Relaxed structures from a DFT study of gaseous VCl3(NMe2); name: trichloro(dimethylamido)vanadium

They can include metastable forms and fragments. An ion may have rearranged or come apart. Learned potentials proposed many of the starting structures.

The neutral form of VCl3(NMe2) (2 C, 3 Cl, 6 H, 1 N and 1 V atoms, doublet), relaxed in ωB97X-D3(BJ):
13
pbc="F F F"
V -0.152 -0.928 -1.361
Cl -2.061 -1.922 -1.445
Cl 0.036 0.489 -2.989
Cl 1.443 -2.385 -1.21
C -1.054 0.227 1.147
N -0.047 0.045 0.116
C 1.197 0.768 0.331
H -1.318 1.295 1.229
H -1.955 -0.348 0.904
H -0.66 -0.112 2.12
H 1.9 0.582 -0.494
H 1.67 0.436 1.271
H 1.001 1.852 0.382

The cation of VCl3(NMe2) (2 C, 3 Cl, 6 H, 1 N and 1 V atoms, charge +1, singlet), relaxed in ωB97X-D3(BJ):
13
pbc="F F F"
V -0.152 -0.912 -1.322
Cl -1.971 -1.871 -1.46
Cl 0.137 0.386 -2.931
Cl 1.417 -2.286 -1.241
C -1.085 0.229 1.168
N -0.079 0.037 0.12
C 1.191 0.755 0.303
H -1.324 1.302 1.23
H -1.992 -0.342 0.945
H -0.658 -0.107 2.127
H 1.884 0.559 -0.526
H 1.653 0.415 1.243
H 0.979 1.835 0.344

The anion of VCl3(NMe2) (2 C, 3 Cl, 6 H, 1 N and 1 V atoms, charge -1, triplet), relaxed in ωB97X-D3(BJ):
13
pbc="F F F"
V -1.333 0.476 0.941
Cl -1.004 -0.037 3.133
Cl -1.652 2.716 0.632
Cl -3.17 -0.613 0.12
C 1.282 0.777 -0.22
N 0.083 -0.026 -0.152
C 0.213 -1.311 -0.796
H 2.148 0.275 0.263
H 1.124 1.743 0.283
H 1.566 0.992 -1.272
H -0.732 -1.869 -0.721
H 0.456 -1.197 -1.873
H 1.018 -1.926 -0.339

The neutral form of VCl2(NMe2) (2 C, 2 Cl, 6 H, 1 N and 1 V atoms, triplet), relaxed in ωB97X-D3(BJ):
12
pbc="F F F"
V -1.793 0.33 0.073
Cl -2.318 2.443 0.371
Cl -3.059 -1.453 -0.156
C 0.755 0.155 -1.214
N -0.023 0.005 0
C 0.74 -0.43 1.154
H 1.215 -0.797 -1.505
H 0.115 0.488 -2.037
H 1.549 0.899 -1.081
H 1.204 -1.406 0.971
H 0.087 -0.524 2.027
H 1.529 0.292 1.396

The cation of VCl2(NMe2) (2 C, 2 Cl, 6 H, 1 N and 1 V atoms, charge +1, doublet), relaxed in ωB97X-D3(BJ):
12
pbc="F F F"
V 0.416 -1.656 0.581
Cl -1.133 -2.964 1.108
Cl 2.432 -2.214 0.707
C 1.021 0.966 -0.384
N 0.003 -0.011 0.005
C -1.378 0.458 -0.115
H 0.915 1.853 0.247
H 0.853 1.25 -1.427
H 2.022 0.555 -0.273
H -2.082 -0.314 0.188
H -1.504 1.34 0.519
H -1.565 0.738 -1.156

The anion of VCl2(NMe2) (2 C, 2 Cl, 6 H, 1 N and 1 V atoms, charge -1, quartet), relaxed in ωB97X-D3(BJ):
12
pbc="F F F"
V -1.882 0.355 0.048
Cl -2.54 2.475 -0.715
Cl -3.212 -1.397 0.865
C 0.858 0.366 -1.096
N -0.002 0.001 0
C 0.72 -0.662 1.055
H 1.339 -0.513 -1.564
H 0.285 0.887 -1.868
H 1.673 1.043 -0.778
H 1.222 -1.582 0.702
H 0.034 -0.953 1.857
H 1.506 -0.02 1.494
